Relaxed structures: P41212 SiO2(100) on Fm-3m ThO2(110)

2 cells of SiO2(100) on 3 of ThO2(110), with [001] along [1-1-2]; the film is strained by −0.1% and −2.3% in the plane and +0.0% along its normal. The learned potential PET-MAD placed the film on the substrate, for up to three pairs of terminations. DFT then relaxed up to 6 Å on each side of the interface, with the rest of the substrate held and the rest of the film rigid, and the same atoms of each slab alone.

The interface (124 O, 32 Si and 30 Th atoms), relaxed in r2SCAN+rVV10:
186
Lattice="3.9524 5.5896 0 -7.9049 5.5896 0 0 0 51.2" pbc="T T F"
O 0 1.472 6.627
O -3.952 4.104 6.629
O 0 4.104 6.629
O -3.952 7.061 6.627
O 0 7.061 6.627
O -3.952 9.694 6.629
Th -1.971 2.789 6.733
Th -5.923 8.378 6.733
Th -1.971 8.378 6.733
Th -3.951 5.585 8.403
Th 0.002 5.585 8.403
Th -3.951 11.175 8.403
O -1.974 1.411 8.528
O -1.976 4.168 8.529
O 1.977 4.168 8.529
O -5.926 7 8.528
O -1.974 7 8.528
O -1.976 9.758 8.529
O -0.001 1.395 10.503
Th -1.974 2.793 10.522
O -3.953 4.188 10.501
O -0.001 4.188 10.501
O -3.954 6.985 10.503
O -0.001 6.985 10.503
Th -5.927 8.383 10.522
Th -1.974 8.383 10.522
O -3.953 9.777 10.501
Th 0 0 12.472
O -1.976 1.397 12.472
O -5.929 4.192 12.472
O -1.976 4.192 12.472
O 1.976 4.192 12.472
Th -3.952 5.59 12.472
Th 0 5.59 12.472
O -5.929 6.987 12.472
O -1.976 6.987 12.472
O 0 1.397 14.448
Th -1.976 2.795 14.448
Th 1.976 2.795 14.448
O -3.952 4.192 14.448
O 0 4.192 14.448
O -3.952 6.987 14.448
O 0 6.987 14.448
Th -1.976 8.384 14.448
O -3.952 9.782 14.448
Th 0 0 16.425
O -1.976 1.397 16.425
O -5.929 4.192 16.425
O -1.976 4.192 16.425
O 1.976 4.192 16.425
Th -3.952 5.59 16.425
Th 0 5.59 16.425
O -5.929 6.987 16.425
O -1.976 6.987 16.425
O 0 1.397 18.401
Th -1.976 2.795 18.401
Th 1.976 2.795 18.401
O -3.952 4.192 18.401
O 0 4.192 18.401
O -3.952 6.987 18.401
O 0 6.987 18.401
Th -1.976 8.384 18.401
O -3.952 9.782 18.401
O -5.92 4.196 20.316
O 1.982 6.979 20.34
O -2.046 4.186 20.391
O 2.032 4.186 20.397
Th -7.892 5.594 20.372
Th -3.981 5.597 20.373
Th 0.017 5.582 20.37
O -5.963 6.999 20.396
O -1.95 6.978 20.385
Th -2.059 2.833 22.339
O -0.077 4.117 22.257
O 0.081 6.934 22.34
O -3.943 7.038 22.307
Th -1.944 8.333 22.349
O -0.108 1.445 22.403
O -4.081 4.244 22.414
Th -5.902 8.415 22.385
O -3.682 9.87 22.434
O 2.045 4.742 23.655
O -2.04 4.246 24.114
O -1.938 6.944 24.109
Th -0.01 0.147 24.222
Th -0.111 5.392 24.247
O -5.925 6.899 24.151
Th -3.848 5.696 24.336
O -2.183 1.556 24.84
O -5.987 4.254 24.89
O 0.91 3.942 25.937
O -4.219 9.404 26.199
O -2.778 5.863 26.376
Si 1.469 7.054 26.426
Si -2.573 9.549 26.394
O -0.122 6.57 26.545
Si 2.177 4.222 26.844
O 2.436 5.853 26.956
Si -1.677 6.716 27.135
O -1.926 8.308 27.124
O -2.208 2.742 27.34
O -6.173 5.282 27.281
O 2.091 3.629 28.35
O -1.701 6.314 28.701
Si -5.925 5.737 28.827
Si -1.974 2.993 28.926
O -4.408 6.271 29.078
O -6.933 6.954 29.118
O -0.466 3.519 29.171
Si 1.035 2.953 29.376
O -3.038 4.107 29.37
Si -2.955 5.704 29.526
O -2.311 1.664 29.775
O -6.294 4.5 29.789
O 1.496 3.229 30.895
O -2.603 6.043 31.056
Si 1.531 6.815 31.329
Si -2.422 9.61 31.329
O 2.55 5.583 31.527
O -1.402 8.377 31.527
O 0.06 6.254 31.684
O -3.892 9.049 31.684
Si 2.51 4.008 31.879
Si -1.442 6.803 31.879
O -1.994 2.458 32.277
O -5.946 5.253 32.277
O 2.057 3.782 33.408
O -1.896 6.577 33.408
Si -1.936 2.957 33.807
Si -5.888 5.752 33.807
O -2.956 4.189 34.006
O -6.908 6.984 34.006
O -0.465 3.518 34.161
O -4.418 6.313 34.161
Si 1.037 2.969 34.357
Si -2.916 5.764 34.357
O -2.364 1.724 34.754
O -6.317 4.519 34.754
O 1.491 3.193 35.887
O -2.461 5.988 35.887
Si 1.531 6.815 36.284
Si -2.422 9.61 36.284
O 2.55 5.583 36.482
O -1.402 8.377 36.482
O 0.06 6.254 36.639
O -3.892 9.049 36.639
Si 2.51 4.008 36.834
Si -1.442 6.803 36.834
O -1.994 2.458 37.232
O -5.946 5.253 37.232
O 2.057 3.782 38.363
O -1.896 6.577 38.363
Si -1.936 2.957 38.762
Si -5.888 5.752 38.762
O -2.956 4.189 38.961
O -6.908 6.984 38.961
O -0.465 3.518 39.115
O -4.418 6.313 39.115
Si 1.037 2.969 39.312
Si -2.916 5.764 39.312
O -2.364 1.724 39.708
O -6.317 4.519 39.708
O 1.491 3.211 40.85
O -2.462 6.005 40.85
Si 1.551 6.853 41.255
Si -2.402 9.648 41.255
O 2.572 5.611 41.451
O -1.38 8.406 41.451
O 0.077 6.258 41.59
O -3.876 9.053 41.59
Si 2.546 4.039 41.762
Si -1.406 6.834 41.762
O -1.972 2.533 42.142
O -5.925 5.328 42.142
O 1.979 3.75 43.281
O -1.974 6.545 43.281
Si 0.766 2.857 43.731
Si -3.186 5.652 43.731
Si -2.117 2.733 43.792
Si -6.069 5.527 43.792
O 0.891 1.321 43.918
O -3.061 4.116 43.918
O -0.608 3.502 44.089
O -4.561 6.296 44.089
O 1.409 7.097 44.585
O -2.543 9.892 44.585

The strained slab of P41212 SiO2(100) alone (64 O and 32 Si atoms), relaxed in r2SCAN+rVV10:
96
Lattice="3.9524 5.5896 0 -7.9049 5.5896 0 0 0 32" pbc="T T F"
O 1.279 2.945 6.845
O -2.691 5.763 6.845
O 2.53 5.439 7.261
O -1.408 8.24 7.264
O -0.018 6.151 7.4
O -3.96 8.953 7.415
Si 2.328 3.769 7.58
Si 1.472 6.542 7.56
Si -1.631 6.572 7.577
Si -2.468 9.34 7.563
O -2.034 2.381 8.033
O -5.978 5.181 8.036
O 2.145 3.845 9.237
O -1.799 6.634 9.236
Si -1.923 3.005 9.55
Si -5.872 5.804 9.553
O 0.995 1.417 9.747
O -2.957 4.211 9.745
O -0.449 3.554 9.863
O -4.398 6.353 9.865
Si 1.061 3.004 10.08
Si -2.889 5.799 10.077
O -2.343 1.733 10.467
O -6.295 4.531 10.468
O 1.456 3.188 11.64
O -2.494 5.984 11.637
Si 1.527 6.813 12.002
Si -2.426 9.608 12.002
O 2.546 5.581 12.2
O -1.406 8.376 12.2
O 0.056 6.252 12.357
O -3.896 9.047 12.357
Si 2.506 4.007 12.552
Si -1.446 6.801 12.552
O -1.998 2.456 12.95
O -5.95 5.251 12.95
O 2.053 3.78 14.081
O -1.9 6.575 14.081
Si -1.94 2.955 14.48
Si -5.892 5.75 14.48
O -2.96 4.187 14.679
O -6.912 6.982 14.679
O -0.469 3.516 14.834
O -4.422 6.311 14.834
Si 1.033 2.967 15.03
Si -2.92 5.762 15.03
O -2.368 1.722 15.427
O -6.321 4.517 15.427
O 1.487 3.191 16.56
O -2.465 5.986 16.56
Si 1.527 6.813 16.957
Si -2.426 9.608 16.957
O 2.546 5.581 17.155
O -1.406 8.376 17.155
O 0.056 6.252 17.312
O -3.896 9.047 17.312
Si 2.506 4.007 17.507
Si -1.446 6.801 17.507
O -1.998 2.456 17.905
O -5.95 5.251 17.905
O 2.053 3.78 19.036
O -1.9 6.575 19.036
Si -1.94 2.955 19.435
Si -5.892 5.75 19.435
O -2.96 4.187 19.634
O -6.912 6.982 19.634
O -0.469 3.516 19.789
O -4.422 6.311 19.789
Si 1.033 2.967 19.985
Si -2.92 5.762 19.985
O -2.368 1.722 20.381
O -6.321 4.517 20.381
O 1.487 3.209 21.523
O -2.466 6.004 21.523
Si 1.547 6.851 21.928
Si -2.406 9.646 21.928
O 2.568 5.609 22.125
O -1.384 8.404 22.125
O 0.073 6.256 22.263
O -3.88 9.051 22.263
Si 2.542 4.037 22.435
Si -1.41 6.832 22.435
O -1.976 2.532 22.815
O -5.929 5.326 22.815
O 1.975 3.749 23.954
O -1.977 6.543 23.954
Si 0.762 2.855 24.404
Si -3.19 5.65 24.404
Si -2.121 2.731 24.465
Si -6.073 5.526 24.465
O 0.887 1.319 24.591
O -3.065 4.114 24.591
O -0.612 3.5 24.762
O -4.565 6.295 24.762
O 1.405 7.095 25.258
O -2.547 9.89 25.258
